Relaxed structures from a DFT study of interstitial Ni in Al2O3 (R-3c)

They can include metastable forms and reference structures, such as a clean host or a free molecule. Learned potentials proposed many of the starting structures, and made any amorphous part.

A periodic cell (Al76NiO114, charge +1, net moment 1 μB), relaxed in DD-r2SCAN (32.2% exact exchange):
191
Lattice="4.7188 10.8976 -4.2966 7.0782 -9.5354 -4.2966 -11.797 -1.3622 -4.2966" pbc="T T T"
O -0.724 -1.47 -11.819
O 1.635 0.081 -11.809
O -0.933 1.344 -11.809
Al -0.009 -0.009 -10.97
Al 0.008 -2.716 -10.513
Al 2.346 1.325 -10.477
Al -2.366 1.361 -10.502
O -1.558 -5.263 -9.774
O -3.793 -4.09 -9.669
O 0.932 -4.069 -9.673
O -1.636 -2.806 -9.673
O 3.089 -2.834 -9.664
O -3.999 -1.252 -9.667
O 0.723 -1.254 -9.664
O 5.442 -1.251 -9.667
O -1.449 0.005 -9.664
O 3.275 -0.01 -9.661
O -3.998 1.251 -9.668
O 5.438 1.252 -9.671
O -1.636 2.835 -9.671
O -3.804 4.086 -9.667
O -1.641 5.339 -9.667
O 0.715 1.237 -9.639
O 3.07 2.808 -9.611
O 0.899 4.102 -9.614
Al 0.044 -5.417 -8.852
Al -4.759 -5.417 -8.835
Al 2.358 -1.369 -8.825
Al 7.077 -1.356 -8.834
Al -2.363 -1.34 -8.832
Al -4.715 2.724 -8.833
Al -0.017 2.712 -8.813
Al 4.731 2.715 -8.817
Al -2.361 6.811 -8.829
Ni -2.36 -6.811 -8.593
Al 2.374 -4.079 -8.354
Al -2.349 -4.029 -8.37
Al -4.719 -0.001 -8.357
Al 4.719 -0.006 -8.352
Al 9.438 0.007 -8.36
Al -2.365 4.087 -8.353
Al -4.716 8.151 -8.354
Al -4.764 -8.205 -8.333
Al 0 -0.005 -8.347
Al 2.359 4.085 -8.242
O -0.927 -9.532 -7.517
O -5.429 -6.695 -7.518
O -0.701 -6.729 -7.482
O -3.257 -5.41 -7.488
O 1.448 -5.448 -7.525
O -5.445 -4.194 -7.52
O -0.723 -4.208 -7.529
O 4 -4.198 -7.518
O -3.086 -2.601 -7.521
O 1.637 -2.618 -7.517
O 6.358 -2.614 -7.515
O -5.635 -1.36 -7.517
O -0.915 -1.364 -7.516
O 3.805 -1.365 -7.515
O 8.521 -1.352 -7.525
O -3.084 -0.107 -7.519
O 1.637 -0.118 -7.514
O 6.354 -0.111 -7.519
O -5.438 1.472 -7.519
O -0.728 1.469 -7.511
O 4.002 1.467 -7.515
O 8.707 1.471 -7.522
O -3.275 2.724 -7.518
O 1.439 2.716 -7.495
O 6.167 2.724 -7.519
O -5.443 3.976 -7.515
O -0.731 3.971 -7.516
O 4.005 3.975 -7.498
O 8.715 3.978 -7.521
O -7.794 5.574 -7.547
O -3.082 5.559 -7.518
O 1.632 5.567 -7.499
O -5.63 6.806 -7.521
O -0.916 6.811 -7.522
O -3.081 8.062 -7.518
O -3.162 -8.36 -7.412
Al -7.082 -6.812 -6.68
Al 2.364 -6.811 -6.68
Al -4.719 -2.717 -6.681
Al 0.001 -2.723 -6.682
Al 4.718 -2.722 -6.682
Al 9.45 -2.688 -6.709
Al 2.364 1.345 -6.682
Al -7.06 1.35 -6.695
Al -2.366 1.361 -6.68
Al 7.079 1.359 -6.683
Al -4.714 5.45 -6.683
Al -0.016 5.451 -6.686
Al 4.73 5.462 -6.688
Al -2.359 9.532 -6.68
Al -2.373 -6.842 -6.434
Al 2.359 -9.538 -6.207
Al -4.738 -5.437 -6.194
Al 0.012 -5.442 -6.201
Al 4.713 -5.449 -6.209
Al -7.079 -1.37 -6.208
Al -2.357 -1.36 -6.207
Al 2.358 -1.367 -6.204
Al 7.076 -1.359 -6.209
Al -4.716 2.725 -6.209
Al -0.013 2.711 -6.201
Al 4.734 2.721 -6.204
Al -2.361 6.814 -6.206
Al 2.353 6.828 -6.207
Al 7.084 6.812 -6.209
O 3.077 -8.063 -5.372
O 0.909 -6.813 -5.369
O 5.629 -6.812 -5.364
O 3.079 -5.559 -5.373
O 7.779 -5.532 -5.407
O -8.714 -3.98 -5.37
O -3.994 -3.979 -5.369
O 0.723 -3.976 -5.374
O 5.429 -3.974 -5.372
O -6.163 -2.727 -5.372
O -1.446 -2.73 -5.377
O 3.271 -2.724 -5.368
O -8.712 -1.486 -5.368
O -3.994 -1.476 -5.372
O 0.722 -1.474 -5.369
O 5.443 -1.475 -5.367
O -6.353 0.107 -5.369
O -1.639 0.11 -5.368
O 3.083 0.107 -5.368
O -8.541 1.323 -5.401
O -3.808 1.362 -5.37
O 0.913 1.356 -5.367
O 5.634 1.362 -5.367
O -6.369 2.608 -5.371
O -1.64 2.612 -5.365
O 3.086 2.606 -5.39
O -3.997 4.195 -5.369
O 0.712 4.198 -5.391
O 5.449 4.201 -5.373
O -1.449 5.449 -5.37
O 3.279 5.457 -5.395
O 0.716 6.706 -5.374
O 5.446 6.704 -5.379
O 3.08 8.29 -5.375
O 0.913 9.538 -5.374
O -1.623 -5.569 -5.329
Al 2.359 4.088 -4.647
Al 4.703 -8.181 -4.535
Al -2.359 -4.076 -4.526
Al 2.359 -4.086 -4.535
Al -9.449 -0.057 -4.519
Al -4.704 -0.008 -4.536
Al -0.003 -0.004 -4.534
Al 4.721 -0.001 -4.535
Al -2.362 4.084 -4.534
Al 4.718 8.178 -4.542
Al 2.361 -6.809 -4.058
Al -4.722 -2.724 -4.058
Al 0.002 -2.721 -4.059
Al 4.703 -2.717 -4.057
Al -7.039 1.33 -4.054
Al -2.36 1.362 -4.058
Al 2.359 1.351 -4.067
Al -0.014 5.458 -4.072
Al 4.735 5.461 -4.076
O 1.622 2.844 -3.264
O 3.819 4.071 -3.275
O 1.648 5.364 -3.279
O 1.639 -5.337 -3.227
O -0.914 -4.081 -3.226
O 3.807 -4.087 -3.222
O -3.084 -2.832 -3.225
O 1.638 -2.835 -3.224
O -5.444 -1.25 -3.225
O -0.723 -1.251 -3.224
O 3.993 -1.249 -3.221
O -3.272 -0.001 -3.224
O 1.445 0.005 -3.216
O -5.43 1.249 -3.221
O -0.724 1.251 -3.219
O 3.993 1.254 -3.224
O -3.08 2.834 -3.219
O -0.91 4.088 -3.224
Al -2.359 -1.358 -2.389
Al 2.356 -1.365 -2.386
Al -0.013 2.717 -2.391
Al 2.372 4.117 -2.158
Al -0.002 -0.002 -1.91
O 0.914 -1.361 -1.076
O -1.638 -0.107 -1.076
O 0.722 1.483 -1.063

A periodic cell (Al76NiO114), relaxed in DD-r2SCAN (32.2% exact exchange):
191
Lattice="4.7188 10.8976 -4.2966 7.0782 -9.5354 -4.2966 -11.797 -1.3622 -4.2966" pbc="T T T"
O -0.717 -1.491 -11.851
O 1.642 0.105 -11.835
O -0.918 1.366 -11.838
Al -0.005 -0.01 -11.06
Al -0.001 -2.742 -10.519
Al -2.358 1.36 -10.513
Al 2.363 1.358 -10.51
O -1.461 -0.084 -9.783
O -1.636 -5.342 -9.659
O -3.808 -4.088 -9.667
O 0.91 -4.088 -9.665
O -1.639 -2.85 -9.677
O 3.085 -2.839 -9.669
O -4.007 -1.258 -9.674
O 0.742 -1.274 -9.707
O 5.443 -1.251 -9.671
O 3.28 -0.004 -9.678
O 0.721 1.235 -9.708
O -3.988 1.25 -9.665
O 5.441 1.254 -9.668
O 3.077 2.83 -9.667
O -1.648 2.874 -9.726
O -3.813 4.094 -9.671
O 0.904 4.079 -9.667
O -1.636 5.347 -9.664
Al -4.723 -5.446 -8.83
Al -0.002 -5.449 -8.826
Al -2.38 -1.383 -8.847
Al 2.378 -1.372 -8.835
Al 7.075 -1.354 -8.833
Al -4.717 2.729 -8.834
Al -0.024 2.706 -8.842
Al 4.715 2.725 -8.831
Al -2.359 6.812 -8.832
Al -0.027 -0.061 -8.533
Al -4.718 -8.163 -8.357
Al -2.361 -4.096 -8.353
Al 2.352 -4.089 -8.354
Al -4.728 -0.003 -8.358
Al 4.719 0 -8.357
Al 9.429 -0.002 -8.36
Al -2.361 4.092 -8.366
Al 2.353 4.091 -8.358
Al -4.714 8.163 -8.356
O -0.999 1.431 -7.885
O -0.924 -1.395 -7.559
O 1.696 -0.138 -7.554
O -0.913 -9.537 -7.519
O -3.081 -8.285 -7.521
O -5.444 -6.693 -7.529
O -0.725 -6.704 -7.514
O -3.276 -5.452 -7.516
O 1.442 -5.451 -7.518
O -5.447 -4.199 -7.521
O -0.725 -4.204 -7.516
O 3.995 -4.198 -7.52
O -3.093 -2.628 -7.523
O 1.636 -2.622 -7.518
O 6.358 -2.612 -7.517
O -5.637 -1.368 -7.522
O 3.825 -1.376 -7.524
O 8.522 -1.36 -7.519
O -3.106 -0.134 -7.517
O 6.354 -0.11 -7.523
O -5.444 1.475 -7.522
O 4.003 1.477 -7.52
O 8.703 1.476 -7.536
O 1.442 2.746 -7.512
O 6.165 2.726 -7.517
O -3.303 2.752 -7.523
O -5.449 3.984 -7.516
O -0.725 3.971 -7.497
O 3.996 3.98 -7.524
O 8.707 3.976 -7.533
O -7.802 5.555 -7.521
O -3.079 5.561 -7.519
O 1.631 5.566 -7.519
O -5.629 6.8 -7.523
O -0.916 6.821 -7.522
O -3.082 8.061 -7.519
Al -7.082 -6.811 -6.695
Al -2.364 -6.815 -6.681
Al 2.356 -6.811 -6.682
Al -4.728 -2.731 -6.686
Al -0.002 -2.73 -6.685
Al 4.723 -2.729 -6.682
Al 9.437 -2.722 -6.679
Al -7.07 1.368 -6.674
Al -2.406 1.381 -6.721
Al 2.378 1.387 -6.678
Al 7.079 1.361 -6.687
Al -4.716 5.449 -6.683
Al 4.718 5.447 -6.684
Al -0.002 5.484 -6.687
Al -2.358 9.534 -6.683
Ni -0.032 0.741 -6.489
Al 2.355 -9.532 -6.21
Al -4.723 -5.453 -6.207
Al -0.005 -5.454 -6.205
Al 4.717 -5.452 -6.206
Al -7.074 -1.362 -6.205
Al -2.38 -1.376 -6.212
Al 2.37 -1.363 -6.211
Al 7.075 -1.366 -6.21
Al -9.436 2.728 -6.192
Al -4.731 2.738 -6.207
Al 4.733 2.732 -6.207
Al -2.361 6.814 -6.208
Al 2.361 6.813 -6.208
Al 7.076 6.807 -6.211
Al 0.012 2.852 -6.113
O 3.076 -8.06 -5.376
O 0.91 -6.812 -5.371
O 5.633 -6.809 -5.375
O -1.644 -5.561 -5.37
O 3.08 -5.558 -5.373
O 7.8 -5.556 -5.364
O -8.713 -3.98 -5.372
O -4 -3.98 -5.372
O 0.721 -3.985 -5.369
O 5.441 -3.978 -5.375
O -6.169 -2.727 -5.373
O -1.446 -2.729 -5.376
O 3.275 -2.727 -5.372
O -8.706 -1.476 -5.367
O -4.013 -1.481 -5.373
O 5.443 -1.476 -5.371
O -6.353 0.111 -5.369
O 3.089 0.112 -5.369
O -8.517 1.363 -5.363
O -3.819 1.372 -5.38
O 5.636 1.362 -5.371
O -6.358 2.617 -5.367
O -1.666 2.642 -5.362
O 3.12 2.635 -5.36
O -4.005 4.204 -5.367
O 5.45 4.203 -5.373
O -1.441 5.456 -5.369
O 3.279 5.455 -5.368
O 0.722 6.72 -5.374
O 5.44 6.701 -5.376
O 3.076 8.281 -5.375
O 0.911 9.538 -5.374
O 0.736 -1.489 -5.345
O -1.707 0.059 -5.303
O 0.751 4.255 -5.339
O 1.012 1.463 -5.173
Al 4.708 -8.167 -4.541
Al -2.365 -4.085 -4.537
Al 2.36 -4.088 -4.537
Al -9.428 -0.001 -4.534
Al -4.719 0.002 -4.537
Al 4.724 -0.006 -4.539
Al -2.374 4.104 -4.525
Al 2.39 4.094 -4.511
Al 4.715 8.165 -4.542
Al 0.003 -0.04 -4.4
Al 2.354 -6.811 -4.062
Al -4.721 -2.718 -4.065
Al 0.003 -2.745 -4.059
Al 4.716 -2.725 -4.061
Al -7.078 1.363 -4.054
Al -2.37 1.366 -4.062
Al 4.725 5.453 -4.06
Al 2.393 1.366 -4.008
Al 0.009 5.464 -4.047
O 1.634 -5.339 -3.226
O -0.917 -4.092 -3.224
O 3.804 -4.087 -3.227
O -3.083 -2.83 -3.23
O 1.638 -2.841 -3.218
O -5.445 -1.251 -3.224
O -0.713 -1.274 -3.19
O 3.995 -1.254 -3.224
O -3.284 0.004 -3.214
O 1.456 -0.01 -3.174
O -0.732 1.242 -3.198
O -5.445 1.254 -3.223
O 4.012 1.252 -3.209
O -3.087 2.837 -3.218
O 1.662 2.853 -3.182
O -0.907 4.088 -3.224
O 3.818 4.095 -3.214
O 1.644 5.349 -3.212
Al -2.368 -1.362 -2.384
Al 2.369 -1.375 -2.375
Al 0.005 2.728 -2.381
Al 0.005 -0.004 -1.856
O 0.92 -1.371 -1.061
O -1.641 -0.112 -1.068
O 0.727 1.476 -1.064

A periodic cell (Al76NiO114, charge +2, net moment 2 μB), relaxed in r2SCAN:
191
Lattice="4.7594 10.9914 -4.332 7.1392 -9.6175 -4.332 -11.8986 -1.3739 -4.332" pbc="T T T"
O -0.731 -1.487 -11.915
O 1.641 0.116 -11.914
O -0.921 1.377 -11.909
Al -0.006 -0.001 -11.076
Al -0.006 -2.749 -10.594
Al -2.362 1.383 -10.584
Al 2.36 1.384 -10.605
O -1.658 -2.859 -9.754
O -4.048 -1.252 -9.752
O 5.517 -1.265 -9.807
O 3.285 -0.024 -9.807
O 5.475 1.288 -9.807
O -1.648 -5.384 -9.75
O -3.83 -4.135 -9.743
O 0.923 -4.116 -9.746
O 3.116 -2.85 -9.742
O 0.716 -1.263 -9.748
O -1.462 0.001 -9.745
O -4.041 1.257 -9.747
O 0.73 1.259 -9.738
O 3.112 2.848 -9.742
O -1.651 2.859 -9.742
O -3.838 4.119 -9.744
O 0.924 4.119 -9.748
O -1.652 5.38 -9.75
Al -4.753 -5.504 -8.896
Al 0 -5.491 -8.909
Al -2.372 -1.377 -8.904
Al 2.345 -1.384 -8.931
Al 7.164 -1.399 -8.931
Al -0.003 2.75 -8.906
Al -4.756 2.757 -8.896
Al 4.768 2.781 -8.931
Al -2.387 6.848 -8.909
Al 4.759 0 -8.737
Al -4.764 -8.241 -8.418
Al -2.378 -4.124 -8.421
Al 2.375 -4.132 -8.431
Al -4.726 0.009 -8.396
Al -0.009 0.002 -8.423
Al 9.529 0.001 -8.431
Al -2.381 4.116 -8.418
Al 2.373 4.13 -8.431
Al -4.782 8.239 -8.418
O -0.93 -9.607 -7.607
O -3.112 -8.351 -7.579
O -5.494 -6.754 -7.581
O -0.728 -6.754 -7.577
O -3.304 -5.493 -7.579
O 1.457 -5.494 -7.583
O -5.493 -4.222 -7.584
O -0.73 -4.233 -7.585
O 4.023 -4.246 -7.584
O -3.111 -2.634 -7.589
O 1.66 -2.632 -7.58
O 6.411 -2.617 -7.575
O -0.919 -1.376 -7.582
O 3.89 -1.379 -7.607
O 8.587 -1.368 -7.58
O -3.097 -0.112 -7.579
O 1.667 -0.122 -7.575
O 6.387 -0.063 -7.607
O 3.999 1.441 -7.607
O -5.497 1.476 -7.585
O -0.723 1.485 -7.573
O 8.804 1.485 -7.584
O -3.304 2.741 -7.581
O 6.199 2.739 -7.575
O 1.45 2.76 -7.584
O -5.49 4.007 -7.579
O -0.733 4.009 -7.577
O 4.029 3.999 -7.58
O 8.786 4.005 -7.573
O -7.868 5.606 -7.585
O -3.112 5.602 -7.579
O 1.652 5.606 -7.583
O -5.686 6.868 -7.577
O -0.922 6.859 -7.582
O -3.115 8.12 -7.607
O -5.666 -1.35 -7.52
Al -2.38 9.617 -6.892
Al -7.141 -6.875 -6.733
Al -2.38 -6.863 -6.743
Al 2.381 -6.864 -6.744
Al -4.741 -2.758 -6.721
Al -0.019 -2.758 -6.743
Al 4.769 -2.822 -6.747
Al 9.536 -2.759 -6.743
Al -7.141 1.395 -6.721
Al -2.375 1.375 -6.733
Al 2.31 1.402 -6.747
Al 7.198 1.419 -6.747
Al -4.766 5.492 -6.743
Al 0.003 5.491 -6.744
Al 4.76 5.516 -6.743
Ni 4.759 0 -6.498
Al 2.397 -9.606 -6.274
Al -4.76 -5.503 -6.252
Al 0.001 -5.491 -6.262
Al 4.758 -5.517 -6.252
Al -2.374 -1.373 -6.251
Al -9.523 2.752 -6.251
Al -4.754 2.751 -6.252
Al -0.018 2.758 -6.252
Al -2.379 6.848 -6.274
Al 2.383 6.865 -6.262
Al 7.136 6.864 -6.251
Al 2.32 -1.42 -6.248
Al 7.208 -1.403 -6.248
Al 4.749 2.822 -6.248
Al -7.14 -1.374 -6.103
O 3.105 -8.132 -5.406
O 0.928 -6.859 -5.416
O 5.68 -6.87 -5.41
O -1.647 -5.612 -5.414
O 3.111 -5.605 -5.413
O 7.865 -5.607 -5.412
O -8.799 -4.016 -5.413
O -4.028 -4.015 -5.416
O 0.732 -4.005 -5.422
O 5.489 -4 -5.415
O -6.21 -2.759 -5.388
O -1.459 -2.752 -5.418
O 3.319 -2.739 -5.42
O -8.804 -1.487 -5.388
O -4.022 -1.49 -5.413
O 0.713 -1.486 -5.411
O 5.519 -1.442 -5.388
O -6.405 0.123 -5.388
O -1.65 0.113 -5.412
O 3.13 0.062 -5.388
O -8.598 1.384 -5.413
O -3.834 1.375 -5.418
O 0.93 1.368 -5.415
O 5.627 1.379 -5.388
O -6.408 2.641 -5.416
O -1.652 2.637 -5.41
O 3.107 2.617 -5.42
O -4.03 4.236 -5.416
O 0.729 4.229 -5.413
O 5.495 4.246 -5.411
O -1.457 5.498 -5.406
O 3.304 5.49 -5.422
O 0.735 6.747 -5.415
O 5.485 6.761 -5.418
O 3.102 8.353 -5.414
O 0.909 9.619 -5.41
Al 4.762 -8.243 -4.574
Al -2.376 -4.125 -4.577
Al 2.373 -4.128 -4.572
Al -9.534 0.016 -4.577
Al -4.738 0.004 -4.577
Al -0.011 -0.002 -4.564
Al -2.381 4.118 -4.574
Al 2.377 4.13 -4.572
Al 4.754 8.241 -4.577
Al 4.759 0 -4.258
Al 2.386 -6.864 -4.091
Al -4.745 -2.765 -4.086
Al 4.75 -2.782 -4.064
Al -0.004 -2.749 -4.089
Al -7.133 1.395 -4.086
Al -2.375 1.376 -4.086
Al 2.354 1.398 -4.064
Al 0.001 5.487 -4.091
Al 4.76 5.499 -4.089
O -0.922 -4.122 -3.253
O 1.653 -2.86 -3.257
O -5.476 -1.261 -3.275
O 1.469 -0.002 -3.252
O 3.835 4.119 -3.257
O 1.647 -5.387 -3.25
O 3.831 -4.133 -3.247
O -3.106 -2.863 -3.245
O -0.726 -1.262 -3.247
O 4.042 -1.289 -3.188
O -3.297 0 -3.247
O -5.48 1.268 -3.25
O -0.723 1.264 -3.249
O 4.001 1.265 -3.188
O -3.106 2.856 -3.245
O 1.644 2.87 -3.248
O -0.926 4.127 -3.241
O 1.65 5.388 -3.25
Al -2.375 -1.378 -2.411
Al 2.361 -1.386 -2.389
Al -0.004 2.751 -2.401
Al -0.006 0.003 -1.92
O 0.916 -1.374 -1.084
O -1.655 -0.112 -1.084
O 0.725 1.488 -1.086

A periodic cell (Al76NiO114, charge +1, net moment 1 μB), relaxed in r2SCAN:
191
Lattice="4.7594 10.9914 -4.332 7.1392 -9.6175 -4.332 -11.8986 -1.3739 -4.332" pbc="T T T"
O -0.73 -1.482 -11.917
O 1.649 0.076 -11.904
O -0.943 1.355 -11.906
Al -0.01 -0.01 -11.062
Al 0.009 -2.739 -10.597
Al 2.365 1.331 -10.558
Al -2.386 1.372 -10.587
O -1.563 -5.293 -9.861
O -3.825 -4.123 -9.752
O 0.942 -4.103 -9.753
O -1.65 -2.825 -9.755
O 5.485 1.262 -9.75
O 3.117 -2.859 -9.743
O -4.034 -1.261 -9.748
O 0.729 -1.266 -9.742
O 5.489 -1.262 -9.747
O -1.462 0.005 -9.744
O 3.304 -0.013 -9.739
O 0.721 1.245 -9.714
O -4.032 1.262 -9.748
O 3.097 2.831 -9.691
O -1.651 2.859 -9.749
O -3.837 4.122 -9.747
O 0.905 4.136 -9.696
O -1.657 5.385 -9.745
Al -4.799 -5.46 -8.91
Al 0.045 -5.464 -8.931
Al -2.384 -1.35 -8.907
Al 2.378 -1.383 -8.899
Al 7.138 -1.368 -8.91
Al -4.755 2.747 -8.908
Al -0.018 2.734 -8.887
Al 4.772 2.738 -8.892
Al -2.381 6.87 -8.903
Ni -2.381 -6.87 -8.664
Al -4.805 -8.275 -8.396
Al -2.366 -4.063 -8.442
Al 2.395 -4.115 -8.421
Al -4.759 -0.001 -8.424
Al 0 -0.006 -8.413
Al 4.759 -0.007 -8.418
Al 9.519 0.008 -8.428
Al -2.385 4.122 -8.419
Al -4.757 8.22 -8.42
Al 2.379 4.12 -8.308
O -0.935 -9.617 -7.576
O -5.478 -6.752 -7.577
O -0.707 -6.786 -7.554
O -3.285 -5.456 -7.561
O 1.46 -5.495 -7.588
O -5.492 -4.23 -7.582
O -0.728 -4.243 -7.591
O 4.036 -4.234 -7.579
O -3.112 -2.623 -7.584
O 1.652 -2.641 -7.578
O 6.412 -2.636 -7.577
O -5.684 -1.371 -7.579
O -0.923 -1.375 -7.577
O 3.838 -1.377 -7.576
O 8.594 -1.362 -7.589
O -3.111 -0.108 -7.581
O 1.652 -0.119 -7.574
O 6.408 -0.112 -7.581
O -5.483 1.484 -7.582
O -0.735 1.481 -7.571
O 4.036 1.48 -7.576
O 8.781 1.484 -7.584
O -3.303 2.748 -7.58
O 1.451 2.739 -7.556
O 6.219 2.748 -7.581
O -5.489 4.01 -7.578
O -0.737 4.005 -7.577
O 4.04 4.009 -7.561
O 8.789 4.012 -7.583
O -7.861 5.625 -7.613
O -3.108 5.607 -7.579
O 1.646 5.614 -7.562
O -5.678 6.864 -7.583
O -0.923 6.869 -7.584
O -3.106 8.13 -7.58
O -3.197 -8.447 -7.466
Al 9.532 -2.706 -6.769
Al -7.118 1.363 -6.752
Al -7.144 -6.871 -6.737
Al 2.384 -6.87 -6.738
Al -4.759 -2.741 -6.739
Al 0.002 -2.746 -6.739
Al 4.759 -2.746 -6.739
Al -2.386 1.372 -6.737
Al 2.385 1.357 -6.738
Al 7.139 1.371 -6.741
Al -4.754 5.497 -6.74
Al -0.016 5.498 -6.742
Al 4.771 5.509 -6.746
Al -2.378 9.612 -6.736
Al -2.397 -6.908 -6.489
Al 2.379 -9.62 -6.256
Al 0.011 -5.487 -6.253
Al 4.754 -5.496 -6.257
Al -7.141 -1.382 -6.256
Al -2.376 -1.372 -6.256
Al 2.379 -1.378 -6.252
Al 7.137 -1.369 -6.259
Al -4.755 2.749 -6.258
Al 4.775 2.745 -6.253
Al -2.381 6.872 -6.254
Al 2.374 6.887 -6.258
Al 7.145 6.871 -6.258
Al -4.782 -5.486 -6.244
Al -0.013 2.734 -6.249
O 3.103 -8.132 -5.416
O 0.914 -6.872 -5.416
O 5.678 -6.871 -5.407
O -1.639 -5.619 -5.378
O 3.105 -5.607 -5.418
O 7.845 -5.58 -5.441
O -8.789 -4.014 -5.414
O -4.028 -4.015 -5.416
O 0.729 -4.01 -5.418
O 5.476 -4.008 -5.415
O -6.215 -2.751 -5.416
O -1.458 -2.753 -5.422
O 3.3 -2.747 -5.412
O -8.788 -1.499 -5.411
O -4.028 -1.489 -5.417
O 0.728 -1.487 -5.412
O 5.49 -1.487 -5.411
O -6.407 0.108 -5.413
O -1.653 0.111 -5.412
O 3.11 0.109 -5.41
O -8.615 1.334 -5.434
O -3.84 1.374 -5.415
O 0.922 1.369 -5.41
O 5.682 1.374 -5.411
O -6.422 2.63 -5.418
O -1.654 2.634 -5.408
O 3.113 2.629 -5.433
O -4.031 4.231 -5.413
O 0.719 4.234 -5.435
O 5.496 4.238 -5.418
O -1.461 5.495 -5.414
O 3.307 5.504 -5.439
O 0.722 6.764 -5.419
O 5.493 6.762 -5.424
O 3.107 8.362 -5.421
O 0.921 9.62 -5.419
Al 2.379 4.123 -4.688
Al 4.743 -8.251 -4.574
Al -2.38 -4.112 -4.567
Al 2.379 -4.122 -4.574
Al -9.534 -0.059 -4.553
Al -4.744 -0.008 -4.576
Al -0.003 -0.004 -4.573
Al 4.762 -0.001 -4.573
Al -2.382 4.119 -4.573
Al 4.758 8.249 -4.582
Al 2.381 -6.867 -4.091
Al -4.763 -2.748 -4.09
Al 0.002 -2.745 -4.09
Al 4.743 -2.74 -4.087
Al -7.101 1.338 -4.086
Al -2.38 1.373 -4.089
Al 2.379 1.364 -4.096
Al -0.014 5.505 -4.103
Al 4.776 5.509 -4.108
O 1.653 -5.383 -3.255
O -0.923 -4.117 -3.254
O -3.111 -2.857 -3.253
O 1.652 -2.859 -3.251
O -5.491 -1.262 -3.252
O -0.729 -1.261 -3.251
O -3.301 -0.001 -3.252
O 1.638 2.87 -3.285
O 3.853 4.107 -3.299
O 1.662 5.412 -3.304
O 3.839 -4.122 -3.248
O 4.027 -1.259 -3.246
O 1.457 0.005 -3.242
O -5.477 1.259 -3.248
O -0.73 1.262 -3.245
O 4.027 1.266 -3.247
O -3.106 2.859 -3.245
O -0.915 4.123 -3.247
Al -2.38 -1.37 -2.412
Al 2.375 -1.376 -2.407
Al -0.012 2.738 -2.41
Al 2.396 4.159 -2.174
Al -0.003 -0.002 -1.924
O 0.922 -1.374 -1.086
O -1.653 -0.108 -1.085
O 0.727 1.494 -1.072
